Relaxed structures from a DFT study of these cases:
- a single Ru adatom on monolayer MoS2
- a 2-atom Ru cluster on monolayer MoS2
- a 3-atom Ru cluster on monolayer MoS2
- a 4-atom Ru cluster on monolayer MoS2
- a 5-atom Ru cluster on monolayer MoS2
- a 6-atom Ru cluster on monolayer MoS2

They can include metastable forms and reference structures, such as a clean host or a free molecule. Learned potentials proposed many of the starting structures, and made any amorphous part.

A slab (Mo16RuS32, net moment 2 μB), relaxed in r2SCAN+rVV10:
49
Lattice="12.6896 0 0 6.3448 10.9895 0 0 0 21.6" pbc="T T F"
S 1.583 0.923 1.987
S 4.76 0.917 1.985
S 7.929 0.917 1.984
S 11.107 0.922 1.987
S 3.173 3.663 1.991
S 6.346 3.66 1.984
S 9.518 3.664 1.99
S 12.691 3.696 2.039
S 4.75 6.41 1.987
S 7.938 6.411 1.987
S 11.132 6.395 2.039
S 14.247 6.394 2.04
S 6.344 9.157 1.988
S 9.521 9.152 1.986
S 12.69 9.159 1.991
S 15.858 9.151 1.987
Mo 0 0.001 3.543
Mo 3.173 0 3.537
Mo 6.344 0.003 3.545
Mo 9.516 0 3.535
Mo 4.761 2.745 3.545
Mo 7.928 2.746 3.545
Mo 6.344 5.494 3.535
Mo 7.931 8.242 3.543
Mo 17.446 8.241 3.543
Mo 1.607 2.747 3.555
Mo 11.083 2.747 3.554
Mo 3.181 5.476 3.556
Mo 9.507 5.477 3.554
Mo 12.688 5.494 3.607
Mo 11.113 8.261 3.555
Mo 14.264 8.259 3.555
S 1.596 0.902 5.098
S 4.759 0.916 5.097
S 7.932 0.916 5.096
S 11.096 0.903 5.096
S 3.183 3.657 5.114
S 6.345 3.665 5.096
S 9.508 3.658 5.113
S 4.774 6.409 5.097
S 7.915 6.41 5.096
S 6.344 9.158 5.095
S 9.51 9.173 5.098
S 12.69 9.17 5.114
S 15.868 9.172 5.097
S 12.691 3.55 5.197
S 11.006 6.469 5.197
S 14.374 6.467 5.199
Ru 12.689 5.495 6.316

A slab (Mo16RuS32, net moment 2 μB), relaxed in PBEsol:
49
Lattice="12.5632 0 0 6.2816 10.8801 0 0 0 21.3849" pbc="T T F"
S 1.567 0.914 1.949
S 4.713 0.908 1.945
S 7.85 0.908 1.945
S 10.997 0.915 1.949
S 3.141 3.627 1.948
S 6.281 3.625 1.945
S 9.422 3.627 1.948
S 4.702 6.346 1.949
S 7.861 6.346 1.949
S 9.428 9.06 1.949
S 12.563 9.067 1.948
S 15.699 9.059 1.949
S 12.563 3.663 1.997
S 11.024 6.329 1.997
S 14.102 6.328 1.997
S 6.281 9.067 1.95
Mo 3.142 0 3.499
Mo 6.282 0.002 3.509
Mo 9.422 0 3.5
Mo 12.563 0.003 3.508
Mo 1.591 2.727 3.519
Mo 4.713 2.719 3.509
Mo 7.851 2.719 3.509
Mo 10.972 2.727 3.519
Mo 3.145 5.419 3.519
Mo 6.282 5.44 3.5
Mo 9.418 5.419 3.519
Mo 7.855 8.159 3.508
Mo 11.009 8.175 3.519
Mo 14.118 8.174 3.519
Mo 17.272 8.159 3.508
Mo 12.563 5.44 3.565
S 1.578 0.897 5.064
S 4.71 0.906 5.063
S 7.853 0.906 5.063
S 10.985 0.897 5.065
S 3.151 3.621 5.083
S 6.282 3.628 5.063
S 9.412 3.621 5.083
S 4.723 6.345 5.064
S 7.839 6.345 5.065
S 6.282 9.066 5.064
S 9.418 9.078 5.064
S 12.563 9.079 5.083
S 15.709 9.079 5.064
S 12.563 3.51 5.177
S 10.891 6.405 5.178
S 14.236 6.406 5.179
Ru 12.563 5.44 6.259

A slab (Mo16RuS32, net moment 2 μB), relaxed in rev-vdW-DF2:
49
Lattice="12.6803 0 0 6.3402 10.9815 0 0 0 21.5842" pbc="T T F"
S 1.582 0.922 1.972
S 4.757 0.916 1.969
S 7.923 0.916 1.969
S 11.099 0.923 1.972
S 3.171 3.66 1.972
S 6.34 3.658 1.969
S 9.509 3.66 1.972
S 12.68 3.695 2.022
S 4.747 6.405 1.972
S 7.933 6.405 1.972
S 11.125 6.389 2.022
S 14.235 6.389 2.022
S 9.515 9.145 1.972
S 15.845 9.144 1.972
S 6.34 9.151 1.974
S 12.68 9.152 1.972
Mo 3.171 0 3.532
Mo 6.34 0.002 3.542
Mo 9.51 0 3.533
Mo 12.68 0.003 3.541
Mo 4.757 2.744 3.542
Mo 7.924 2.744 3.542
Mo 6.34 5.49 3.533
Mo 7.928 8.235 3.541
Mo 17.433 8.235 3.541
Mo 1.607 2.75 3.551
Mo 11.073 2.75 3.552
Mo 3.176 5.47 3.552
Mo 9.504 5.47 3.552
Mo 12.68 5.491 3.598
Mo 11.111 8.253 3.552
Mo 14.25 8.252 3.552
S 1.593 0.904 5.106
S 4.754 0.914 5.105
S 7.926 0.915 5.105
S 11.086 0.904 5.106
S 3.181 3.654 5.125
S 6.34 3.662 5.105
S 9.499 3.654 5.125
S 4.769 6.404 5.107
S 7.912 6.404 5.106
S 6.34 9.151 5.106
S 9.505 9.164 5.106
S 12.68 9.164 5.125
S 15.855 9.164 5.106
S 12.68 3.545 5.216
S 10.995 6.464 5.217
S 14.367 6.464 5.218
Ru 12.68 5.491 6.322

A slab (Mo16Ru2S32, net moment 2 μB), relaxed in r2SCAN+rVV10:
50
Lattice="12.6896 0 0 6.3448 10.9895 0 0 0 21.6" pbc="T T F"
S 1.578 0.92 1.992
S 4.751 0.904 2.016
S 7.92 0.916 2.015
S 11.096 0.925 2.001
S 3.172 3.645 1.986
S 6.348 3.664 1.989
S 9.511 3.665 2.003
S 12.677 3.664 2.002
S 4.768 6.405 1.979
S 7.933 6.408 1.99
S 11.097 6.419 2.012
S 14.271 6.379 1.968
S 6.358 9.166 1.986
S 9.524 9.171 2.016
S 12.699 9.154 2.008
S 15.889 9.18 1.969
Mo 4.77 2.756 3.546
Mo 3.177 5.484 3.53
Mo 6.344 5.495 3.548
Mo 4.769 8.242 3.531
Mo 7.929 8.229 3.547
Mo 14.334 8.21 3.518
Mo 11.103 8.251 3.542
Mo 12.68 10.985 3.545
Mo 3.152 0.011 3.575
Mo 12.684 0.005 3.55
Mo 14.268 2.749 3.551
Mo 7.916 2.761 3.556
Mo 11.095 2.751 3.561
Mo 9.498 5.498 3.555
Mo 12.691 5.494 3.56
Mo 15.865 10.988 3.563
S 1.558 0.933 5.112
S 7.919 0.92 5.144
S 11.103 0.917 5.112
S 3.175 3.671 5.095
S 6.338 3.671 5.114
S 9.509 3.667 5.113
S 12.688 3.666 5.11
S 4.757 6.411 5.089
S 7.921 6.412 5.112
S 11.094 6.419 5.142
S 14.3 6.393 5.092
S 12.864 9.058 5.138
S 15.89 9.147 5.094
S 6.34 9.154 5.096
S 4.682 0.957 5.193
S 9.446 9.203 5.194
Ru 11.193 8.452 6.325
Ru 12.55 10.808 6.327

A slab (Mo16Ru2S32, net moment 2 μB), relaxed in r2SCAN+rVV10:
50
Lattice="12.6896 0 0 6.3448 10.9895 0 0 0 21.6" pbc="T T F"
S 1.592 0.908 2.013
S 4.759 0.928 2.005
S 7.925 0.908 2.013
S 11.103 0.91 2
S 3.14 3.676 1.969
S 6.377 3.676 1.969
S 9.521 3.652 2.001
S 12.686 3.653 2.001
S 4.759 6.42 1.979
S 7.944 6.418 1.986
S 11.103 6.402 1.993
S 14.263 6.418 1.986
S 6.343 9.159 1.988
S 9.531 9.155 2.016
S 12.675 9.156 2.016
S 15.863 9.159 1.988
Mo 4.758 2.815 3.519
Mo 6.352 5.504 3.532
Mo 12.688 5.488 3.55
Mo 15.856 5.504 3.532
Mo 4.759 8.242 3.548
Mo 7.919 8.247 3.548
Mo 14.288 8.247 3.547
Mo 9.527 10.983 3.541
Mo 12.68 10.983 3.542
Mo 11.104 2.739 3.559
Mo 7.931 2.75 3.564
Mo 14.276 2.751 3.564
Mo 9.519 5.489 3.55
Mo 11.103 8.22 3.577
Mo 6.339 10.971 3.552
Mo 15.868 10.972 3.553
S 1.589 0.9 5.14
S 7.929 0.9 5.142
S 11.103 0.906 5.112
S 4.758 1.109 5.132
S 3.169 3.693 5.095
S 6.348 3.693 5.096
S 9.52 3.661 5.112
S 12.688 3.662 5.112
S 4.759 6.41 5.089
S 7.926 6.409 5.098
S 11.103 6.378 5.114
S 14.281 6.41 5.097
S 15.866 9.15 5.112
S 6.34 9.15 5.113
S 9.519 9.071 5.199
S 12.688 9.071 5.198
Ru 9.735 10.965 6.323
Ru 12.471 10.965 6.324

A slab (Mo16Ru2S32, net moment 4 μB), relaxed in r2SCAN+rVV10:
50
Lattice="12.6896 0 0 6.3448 10.9895 0 0 0 21.6" pbc="T T F"
S 1.582 0.927 1.997
S 4.751 0.922 1.986
S 7.936 0.914 1.978
S 11.101 0.911 1.987
S 3.161 3.659 1.994
S 6.335 3.664 1.991
S 9.509 3.675 2.025
S 12.676 3.66 2.005
S 4.77 6.404 1.99
S 7.963 6.391 2.04
S 11.083 6.421 2.021
S 14.285 6.416 1.977
S 6.357 9.148 1.995
S 9.507 9.17 1.991
S 12.697 9.163 1.976
S 15.871 9.153 1.986
Mo 6.348 0.004 3.532
Mo 4.752 2.746 3.549
Mo 7.907 2.733 3.545
Mo 3.175 5.496 3.543
Mo 12.702 5.51 3.53
Mo 4.765 8.236 3.547
Mo 14.281 8.244 3.54
Mo 11.102 8.287 3.545
Mo 6.344 10.986 3.547
Mo 15.863 10.983 3.542
Mo 3.169 0.009 3.551
Mo 11.088 2.729 3.561
Mo 14.27 2.749 3.561
Mo 6.338 5.476 3.555
Mo 9.543 5.475 3.582
Mo 7.945 8.252 3.563
S 1.581 0.916 5.107
S 4.762 0.917 5.098
S 7.923 0.9 5.096
S 11.104 0.893 5.104
S 3.172 3.667 5.105
S 6.336 3.652 5.111
S 12.656 3.687 5.117
S 4.756 6.407 5.105
S 14.288 6.412 5.097
S 6.343 9.16 5.107
S 9.519 9.177 5.114
S 12.704 9.182 5.094
S 15.865 9.154 5.097
S 9.49 3.517 5.217
S 7.893 6.424 5.182
S 11.191 6.518 5.175
Ru 9.684 5.411 6.328
Ru 11.936 4.958 7.031

A slab (Mo16Ru2S32, net moment 2 μB), relaxed in r2SCAN+rVV10:
50
Lattice="12.6896 0 0 6.3448 10.9895 0 0 0 21.6" pbc="T T F"
S 4.757 0.915 1.926
S 7.976 0.921 1.877
S 3.112 3.671 1.899
S 6.372 3.699 1.877
S 4.758 6.412 1.936
S 14.26 6.402 1.935
S 12.666 9.102 1.899
S 6.343 9.157 1.947
S 15.863 9.157 1.936
S 1.649 0.884 2.026
S 11.128 0.909 1.956
S 12.692 3.647 1.966
S 9.533 3.672 1.956
S 7.938 6.435 1.956
S 11.09 6.421 1.966
S 9.521 9.228 2.026
Mo 4.776 2.796 3.389
Mo 12.74 10.98 3.389
Mo 9.515 0.002 3.487
Mo 1.599 2.745 3.535
Mo 7.917 2.739 3.465
Mo 11.106 2.738 3.516
Mo 6.346 5.492 3.487
Mo 9.511 5.502 3.516
Mo 12.685 5.492 3.508
Mo 15.854 5.492 3.482
Mo 14.269 8.237 3.482
Mo 17.44 8.238 3.5
Mo 7.893 8.262 3.52
Mo 11.108 8.254 3.535
Mo 6.343 10.946 3.52
Mo 3.273 0.058 3.599
S 7.865 0.925 5.046
S 3.217 3.642 5.02
S 6.319 3.602 5.046
S 9.495 3.65 5.047
S 4.75 6.399 5.042
S 14.279 6.412 5.049
S 12.693 9.207 5.02
S 15.848 9.156 5.042
S 11.089 0.902 5.064
S 12.684 3.67 5.07
S 7.911 6.405 5.064
S 11.106 6.402 5.07
S 6.316 9.141 5.089
S 1.561 0.916 5.152
S 9.504 9.136 5.152
Ru 5.286 1.22 5.395
Ru 3.325 0.088 6.305
S 4.777 0.926 7.672

A slab (Mo16Ru2S32, net moment 6 μB), relaxed in r2SCAN+rVV10:
50
Lattice="12.6896 0 0 6.3448 10.9895 0 0 0 21.6" pbc="T T F"
S 4.755 0.913 1.938
S 1.57 0.911 1.966
S 7.947 0.903 1.955
S 11.103 0.962 2.038
S 3.167 3.679 1.957
S 6.342 3.683 1.954
S 4.762 6.416 1.989
S 7.971 6.388 2.037
S 14.243 6.392 2.017
S 9.506 9.145 1.967
S 12.7 9.145 1.959
S 6.346 9.159 1.996
S 15.867 9.159 1.99
S 9.547 3.68 2.07
S 12.661 3.673 2.066
S 11.098 6.381 2.066
Mo 3.172 -0.001 3.506
Mo 1.621 2.735 3.521
Mo 4.757 2.748 3.498
Mo 7.892 2.726 3.502
Mo 3.176 5.496 3.543
Mo 6.341 5.493 3.548
Mo 4.76 8.243 3.548
Mo 14.278 8.244 3.543
Mo 11.109 8.277 3.524
Mo 12.689 10.987 3.5
Mo 15.858 10.988 3.549
Mo 0.003 0 3.555
Mo 12.701 5.501 3.63
Mo 7.933 8.244 3.554
Mo 11.1 2.749 3.652
Mo 9.516 5.492 3.651
S 1.616 0.903 5.083
S 4.76 0.917 5.051
S 7.899 0.901 5.074
S 11.104 0.88 5.142
S 6.315 3.644 5.073
S 3.204 3.652 5.077
S 4.758 6.41 5.101
S 7.899 6.429 5.141
S 14.31 6.43 5.132
S 6.345 9.158 5.107
S 9.52 9.19 5.084
S 12.695 9.191 5.079
S 15.861 9.157 5.102
S 9.352 3.57 5.224
S 12.821 3.606 5.201
S 11.119 6.549 5.2
Ru 11.079 4.56 6.292
Ru 10.713 4.274 8.537

A slab (Mo16Ru2S32, net moment 2 μB), relaxed in PBEsol:
50
Lattice="12.5632 0 0 6.2816 10.8801 0 0 0 21.3849" pbc="T T F"
S 3.106 3.639 1.927
S 6.316 3.639 1.927
S 4.711 6.359 1.938
S 7.866 6.355 1.945
S 14.12 6.355 1.945
S 6.28 9.069 1.949
S 15.706 9.069 1.949
S 1.579 0.897 1.978
S 4.711 0.914 1.975
S 7.844 0.897 1.978
S 10.993 0.901 1.964
S 9.426 3.615 1.963
S 12.56 3.615 1.963
S 10.993 6.341 1.952
S 9.437 9.067 1.978
S 12.549 9.067 1.978
Mo 1.572 2.723 3.529
Mo 7.85 2.723 3.529
Mo 10.993 2.712 3.524
Mo 4.711 2.789 3.48
Mo 6.288 5.45 3.493
Mo 9.424 5.435 3.513
Mo 12.562 5.435 3.513
Mo 15.698 5.45 3.493
Mo 10.993 8.139 3.54
Mo 4.711 8.161 3.511
Mo 7.84 8.165 3.511
Mo 14.146 8.165 3.511
Mo 6.276 10.862 3.519
Mo 9.431 10.871 3.515
Mo 12.555 10.871 3.515
Mo 15.709 10.862 3.519
S 1.57 0.892 5.109
S 7.852 0.892 5.11
S 10.993 0.897 5.08
S 4.711 1.119 5.101
S 9.424 3.628 5.079
S 12.561 3.628 5.078
S 3.138 3.658 5.062
S 6.284 3.658 5.062
S 4.711 6.346 5.054
S 7.846 6.345 5.063
S 10.993 6.314 5.08
S 14.14 6.345 5.063
S 6.278 9.058 5.081
S 15.707 9.058 5.08
S 9.422 8.966 5.167
S 12.564 8.967 5.167
Ru 9.632 10.855 6.277
Ru 12.354 10.855 6.277

A slab (Mo16Ru2S32, net moment 2 μB), relaxed in rev-vdW-DF2:
50
Lattice="12.6803 0 0 6.3402 10.9815 0 0 0 21.5842" pbc="T T F"
S 1.594 0.905 2.003
S 4.755 0.924 2.003
S 7.917 0.905 2.003
S 11.095 0.908 1.985
S 9.513 3.649 1.984
S 12.678 3.648 1.984
S 3.139 3.671 1.951
S 6.371 3.671 1.951
S 4.755 6.417 1.959
S 7.94 6.415 1.967
S 11.095 6.402 1.976
S 14.251 6.415 1.967
S 6.34 9.154 1.971
S 9.524 9.151 2.005
S 12.666 9.151 2.005
S 15.851 9.154 1.971
Mo 4.755 2.817 3.517
Mo 6.346 5.501 3.524
Mo 9.511 5.485 3.544
Mo 12.679 5.485 3.544
Mo 15.844 5.501 3.524
Mo 4.755 8.237 3.542
Mo 7.911 8.24 3.545
Mo 14.279 8.24 3.544
Mo 1.587 2.749 3.561
Mo 7.924 2.749 3.56
Mo 11.095 2.737 3.554
Mo 11.095 8.214 3.576
Mo 6.334 10.963 3.55
Mo 9.518 10.972 3.551
Mo 12.673 10.972 3.551
Mo 15.857 10.963 3.55
S 11.095 0.906 5.121
S 4.755 1.127 5.147
S 3.165 3.695 5.105
S 6.346 3.695 5.105
S 9.513 3.661 5.12
S 12.678 3.661 5.119
S 4.755 6.405 5.095
S 7.919 6.401 5.105
S 11.095 6.369 5.123
S 14.271 6.402 5.105
S 6.334 9.142 5.122
S 15.856 9.142 5.122
S 1.582 0.902 5.15
S 7.928 0.903 5.15
S 9.508 9.049 5.213
S 12.682 9.049 5.213
Ru 9.726 10.953 6.34
Ru 12.465 10.953 6.341

A slab (Mo16Ru2S32, net moment 4 μB), relaxed in PBEsol:
50
Lattice="12.5632 0 0 6.2816 10.8801 0 0 0 21.3849" pbc="T T F"
S 1.55 0.901 1.921
S 4.708 0.904 1.891
S 7.867 0.897 1.915
S 3.131 3.64 1.918
S 6.282 3.643 1.914
S 4.716 6.348 1.941
S 12.57 9.05 1.919
S 6.282 9.069 1.944
S 9.409 9.05 1.921
S 15.708 9.072 1.941
S 10.992 0.964 1.993
S 7.899 6.319 1.99
S 14.095 6.325 1.98
S 9.45 3.642 2.052
S 12.528 3.642 2.055
S 10.989 6.306 2.056
Mo 9.421 0 3.507
Mo 1.606 2.695 3.488
Mo 4.708 2.719 3.456
Mo 7.806 2.693 3.477
Mo 3.146 5.443 3.502
Mo 6.28 5.439 3.505
Mo 4.712 8.161 3.499
Mo 7.85 8.162 3.508
Mo 10.99 8.2 3.49
Mo 14.139 8.163 3.503
Mo 6.282 10.879 3.509
Mo 9.421 10.878 3.461
Mo 12.561 10.877 3.457
Mo 10.985 2.711 3.633
Mo 9.405 5.438 3.629
Mo 12.59 5.453 3.619
S 1.599 0.881 5.045
S 4.71 0.905 5.012
S 7.817 0.881 5.039
S 3.178 3.616 5.039
S 6.242 3.61 5.038
S 9.414 9.103 5.045
S 12.573 9.102 5.04
S 10.992 0.863 5.113
S 4.713 6.35 5.06
S 7.81 6.369 5.111
S 14.186 6.377 5.104
S 6.277 9.064 5.064
S 15.708 9.066 5.061
S 9.231 3.525 5.194
S 12.755 3.558 5.201
S 11.021 6.541 5.202
Ru 10.972 4.513 6.083
Ru 10.621 4.245 8.275

A slab (Mo16Ru2S32, net moment 4 μB), relaxed in rev-vdW-DF2:
50
Lattice="12.6803 0 0 6.3402 10.9815 0 0 0 21.5842" pbc="T T F"
S 1.569 0.909 1.948
S 4.753 0.913 1.924
S 7.938 0.906 1.943
S 3.164 3.675 1.946
S 6.34 3.676 1.943
S 9.498 9.139 1.949
S 12.69 9.138 1.947
S 11.096 0.962 2.01
S 4.757 6.408 1.969
S 7.964 6.384 2.009
S 14.231 6.386 2.006
S 6.34 9.152 1.971
S 15.853 9.153 1.969
S 9.532 3.673 2.061
S 12.654 3.675 2.066
S 11.095 6.374 2.066
Mo 9.51 -0.001 3.542
Mo 1.621 2.722 3.521
Mo 4.753 2.746 3.498
Mo 7.881 2.72 3.514
Mo 3.174 5.493 3.541
Mo 6.339 5.491 3.541
Mo 4.756 8.237 3.537
Mo 7.923 8.237 3.543
Mo 14.27 8.238 3.541
Mo 11.094 8.277 3.522
Mo 6.34 10.979 3.543
Mo 9.509 10.98 3.501
Mo 12.679 10.979 3.498
Mo 11.091 2.732 3.644
Mo 9.494 5.494 3.643
Mo 12.701 5.501 3.642
S 1.611 0.892 5.09
S 4.755 0.915 5.062
S 7.896 0.892 5.086
S 3.203 3.65 5.087
S 6.306 3.647 5.085
S 4.757 6.409 5.107
S 14.307 6.43 5.148
S 6.337 9.15 5.109
S 9.503 9.184 5.09
S 12.688 9.184 5.088
S 15.854 9.152 5.107
S 11.095 0.878 5.152
S 9.348 3.572 5.216
S 12.843 3.587 5.228
S 7.891 6.425 5.151
S 11.109 6.58 5.231
Ru 11.076 4.557 6.201
Ru 10.806 4.342 8.418

A slab (Mo16Ru3S32), relaxed in r2SCAN+rVV10:
51
Lattice="12.6896 0 0 6.3448 10.9895 0 0 0 21.6" pbc="T T F"
S 4.762 0.933 1.949
S 9.515 9.157 1.925
S 12.706 9.152 1.949
S 1.579 0.933 1.954
S 7.946 0.925 2.031
S 11.087 0.925 2.037
S 6.376 3.646 2.009
S 9.518 3.644 2.038
S 12.658 3.645 2.011
S 3.171 3.664 1.993
S 4.756 6.409 1.993
S 7.92 6.396 1.956
S 11.114 6.395 1.954
S 14.275 6.409 1.993
S 6.327 9.155 1.955
S 15.863 9.194 2.009
Mo 1.59 2.726 3.547
Mo 4.755 2.726 3.544
Mo 3.171 5.494 3.548
Mo 6.361 5.509 3.545
Mo 9.517 5.54 3.539
Mo 12.673 5.508 3.547
Mo 4.779 8.249 3.544
Mo 7.935 8.244 3.497
Mo 11.099 8.245 3.494
Mo 14.255 8.249 3.543
Mo 6.384 10.966 3.537
Mo 9.518 10.984 3.494
Mo 12.647 10.965 3.529
Mo 9.516 0.049 3.562
Mo 7.973 2.722 3.563
Mo 11.06 2.722 3.566
S 9.518 9.158 5.044
S 1.632 0.891 5.08
S 4.716 0.891 5.078
S 6.372 3.647 5.101
S 12.661 3.646 5.101
S 3.174 3.657 5.094
S 4.763 6.413 5.094
S 14.271 6.415 5.094
S 7.928 6.459 5.081
S 11.106 6.463 5.081
S 6.385 9.131 5.08
S 12.648 9.133 5.078
S 15.862 9.19 5.101
S 11.394 0.749 5.408
S 7.658 0.759 5.374
S 9.518 4.002 5.415
Ru 9.518 0.233 6.295
Ru 8.133 2.631 6.296
Ru 10.901 2.63 6.301

A slab (Mo16Ru3S32, net moment 4 μB), relaxed in r2SCAN+rVV10:
51
Lattice="12.6896 0 0 6.3448 10.9895 0 0 0 21.6" pbc="T T F"
S 1.584 0.907 2.002
S 4.752 0.912 1.987
S 7.939 0.878 1.965
S 11.115 0.896 2.008
S 3.168 3.672 1.989
S 6.316 3.689 1.965
S 9.517 3.663 1.974
S 12.704 3.673 2.005
S 4.759 6.423 2.01
S 7.919 6.43 2.008
S 11.119 6.418 2.005
S 14.277 6.412 2.002
S 12.695 9.15 1.989
S 6.347 9.159 2.021
S 9.508 9.16 2.002
S 15.873 9.152 2.01
Mo 1.599 2.738 3.549
Mo 7.883 2.72 3.503
Mo 11.117 2.731 3.514
Mo 4.754 2.752 3.536
Mo 9.509 5.514 3.514
Mo 11.101 8.258 3.549
Mo 12.692 10.983 3.537
Mo 0.01 0.001 3.573
Mo 3.173 0.001 3.557
Mo 3.174 5.496 3.558
Mo 6.341 5.499 3.567
Mo 12.693 5.497 3.57
Mo 4.762 8.244 3.575
Mo 14.278 8.243 3.558
Mo 7.937 8.251 3.573
Mo 15.864 10.984 3.567
S 9.413 3.603 5.016
S 1.597 0.92 5.121
S 4.766 0.92 5.095
S 7.917 0.916 5.091
S 3.182 3.659 5.106
S 6.338 3.651 5.091
S 4.754 6.407 5.123
S 14.287 6.417 5.113
S 6.349 9.161 5.133
S 9.526 9.165 5.121
S 12.691 9.168 5.106
S 15.857 9.156 5.123
S 11.098 0.919 5.171
S 12.742 3.677 5.168
S 7.931 6.405 5.171
S 11.141 6.449 5.168
Ru 10.935 2.931 6.381
Ru 9.592 5.258 6.381
Ru 9.674 3.754 8.256

A slab (Mo16Ru3S32), relaxed in PBEsol:
51
Lattice="12.5632 0 0 6.2816 10.8801 0 0 0 21.3849" pbc="T T F"
S 1.561 0.927 1.913
S 4.716 0.928 1.909
S 7.839 6.329 1.913
S 11.006 6.328 1.913
S 6.26 9.063 1.912
S 9.422 9.066 1.88
S 12.584 9.06 1.909
S 7.871 0.918 1.994
S 10.973 0.918 1.998
S 3.14 3.628 1.959
S 6.315 3.608 1.975
S 9.423 3.604 1.999
S 12.529 3.607 1.976
S 4.71 6.346 1.96
S 14.134 6.345 1.959
S 15.704 9.105 1.975
Mo 9.421 0.046 3.532
Mo 1.572 2.699 3.514
Mo 4.709 2.699 3.512
Mo 7.891 2.696 3.533
Mo 10.952 2.696 3.535
Mo 3.141 5.44 3.517
Mo 6.299 5.451 3.513
Mo 9.422 5.485 3.498
Mo 12.546 5.451 3.514
Mo 4.73 8.169 3.513
Mo 7.856 8.162 3.454
Mo 10.989 8.162 3.452
Mo 14.114 8.169 3.512
Mo 6.321 10.856 3.497
Mo 9.422 10.875 3.452
Mo 12.521 10.855 3.49
S 1.617 0.879 5.046
S 4.667 0.878 5.044
S 7.851 6.4 5.047
S 10.992 6.401 5.046
S 6.327 9.04 5.047
S 12.517 9.042 5.044
S 9.423 9.067 5.005
S 3.141 3.619 5.065
S 6.309 3.609 5.074
S 12.535 3.61 5.074
S 4.717 6.35 5.065
S 14.127 6.351 5.065
S 15.703 9.099 5.074
S 7.559 0.738 5.34
S 11.302 0.73 5.369
S 9.424 3.987 5.376
Ru 9.423 0.23 6.254
Ru 8.052 2.606 6.255
Ru 10.793 2.605 6.259

A slab (Mo16Ru3S32), relaxed in rev-vdW-DF2:
51
Lattice="12.6803 0 0 6.3402 10.9815 0 0 0 21.5842" pbc="T T F"
S 1.575 0.933 1.937
S 4.761 0.934 1.933
S 7.915 6.389 1.937
S 11.105 6.388 1.938
S 6.321 9.15 1.937
S 12.699 9.146 1.933
S 9.509 9.15 1.902
S 7.944 0.926 2.023
S 11.077 0.926 2.028
S 6.375 3.641 1.996
S 9.511 3.638 2.029
S 12.645 3.64 1.998
S 3.169 3.661 1.977
S 4.754 6.405 1.977
S 14.265 6.404 1.977
S 15.851 9.191 1.996
Mo 1.588 2.725 3.543
Mo 4.752 2.725 3.541
Mo 3.17 5.49 3.543
Mo 6.356 5.503 3.542
Mo 9.51 5.537 3.536
Mo 12.664 5.503 3.543
Mo 4.774 8.243 3.542
Mo 7.93 8.239 3.487
Mo 11.09 8.239 3.486
Mo 14.246 8.243 3.541
Mo 6.38 10.957 3.534
Mo 9.51 10.975 3.486
Mo 12.637 10.956 3.527
Mo 9.509 0.047 3.569
Mo 7.966 2.721 3.569
Mo 11.053 2.721 3.571
S 9.511 9.151 5.048
S 1.635 0.891 5.087
S 4.708 0.89 5.085
S 6.363 3.646 5.113
S 12.656 3.646 5.113
S 3.171 3.655 5.103
S 4.759 6.408 5.103
S 14.261 6.409 5.103
S 7.92 6.46 5.088
S 11.1 6.461 5.087
S 6.384 9.12 5.087
S 12.636 9.123 5.085
S 15.849 9.178 5.112
S 7.634 0.747 5.391
S 11.403 0.738 5.423
S 9.511 4.02 5.43
Ru 9.511 0.235 6.315
Ru 8.129 2.629 6.315
Ru 10.892 2.628 6.319

A slab (Mo16Ru3S32, net moment 4 μB), relaxed in PBEsol:
51
Lattice="12.5632 0 0 6.2816 10.8801 0 0 0 21.3849" pbc="T T F"
S 4.703 0.902 1.946
S 7.863 0.865 1.921
S 3.134 3.637 1.947
S 9.424 3.628 1.943
S 6.251 3.657 1.922
S 12.569 9.056 1.947
S 1.566 0.897 1.963
S 11.005 0.888 1.972
S 12.577 3.636 1.969
S 14.134 6.347 1.962
S 4.713 6.36 1.972
S 7.842 6.367 1.972
S 11.008 6.354 1.969
S 6.285 9.069 1.986
S 9.411 9.068 1.963
S 15.717 9.061 1.972
Mo 0.01 0.002 3.542
Mo 3.141 0 3.521
Mo 1.584 2.71 3.514
Mo 4.706 2.725 3.496
Mo 7.8 2.69 3.46
Mo 11.007 2.703 3.486
Mo 3.143 5.441 3.521
Mo 6.279 5.443 3.532
Mo 12.566 5.442 3.535
Mo 9.415 5.461 3.486
Mo 4.715 8.162 3.541
Mo 7.859 8.168 3.542
Mo 10.991 8.177 3.514
Mo 14.135 8.161 3.521
Mo 12.565 10.873 3.496
Mo 15.706 10.876 3.532
S 9.304 3.558 4.977
S 1.584 0.912 5.09
S 4.721 0.912 5.058
S 7.836 0.907 5.056
S 10.987 0.905 5.144
S 3.154 3.623 5.072
S 6.274 3.612 5.056
S 12.623 3.641 5.135
S 4.705 6.342 5.09
S 7.848 6.343 5.145
S 11.035 6.391 5.135
S 14.147 6.354 5.08
S 6.286 9.069 5.103
S 9.434 9.076 5.09
S 12.566 9.08 5.072
S 15.697 9.064 5.09
Ru 10.835 2.897 6.34
Ru 9.497 5.215 6.34
Ru 9.622 3.742 8.207
